Relaxed crystal structures

Na2CdSiS4 (Pmn21), relaxed in r2SCAN:
{"group": "Pmn2_1", "cell": {"a": 7.702, "b": 7.657, "c": 6.619}, "sites": [["Cd", "2a", 0, 0.1294, 0], ["Na", "4b", 0.2408, 0.3371, 0.5037], ["Si", "2a", 0, 0.8353, 0.4968], ["S", "2a", 0, 0.0924, 0.6143], ["S", "2a", 0, 0.8399, 0.1764], ["S", "4b", 0.2249, 0.6903, 0.5907]]}

CaMg2CdS4 (Pmn21), relaxed in r2SCAN:
{"group": "Pmn2_1", "cell": {"a": 8.348, "b": 7.307, "c": 6.617}, "sites": [["Cd", "2a", 0, 0.1755, 0], ["Mg", "4b", 0.2518, 0.3378, 0.5019], ["Ca", "2a", 0, 0.8357, 0.5092], ["S", "2a", 0, 0.1939, 0.6143], ["S", "2a", 0, 0.8328, 0.092], ["S", "4b", 0.2601, 0.6499, 0.6328]]}

Li2CdHfS4 (Pmn21), relaxed in r2SCAN:
{"group": "Pmn2_1", "cell": {"a": 8.056, "b": 7.05, "c": 6.497}, "sites": [["Cd", "2a", 0, 0.1594, 0], ["Li", "4b", 0.2483, 0.334, 0.5015], ["Hf", "2a", 0, 0.8296, 0.4994], ["S", "2a", 0, 0.1547, 0.6057], ["S", "2a", 0, 0.8188, 0.1317], ["S", "4b", 0.2411, 0.6659, 0.6221]]}
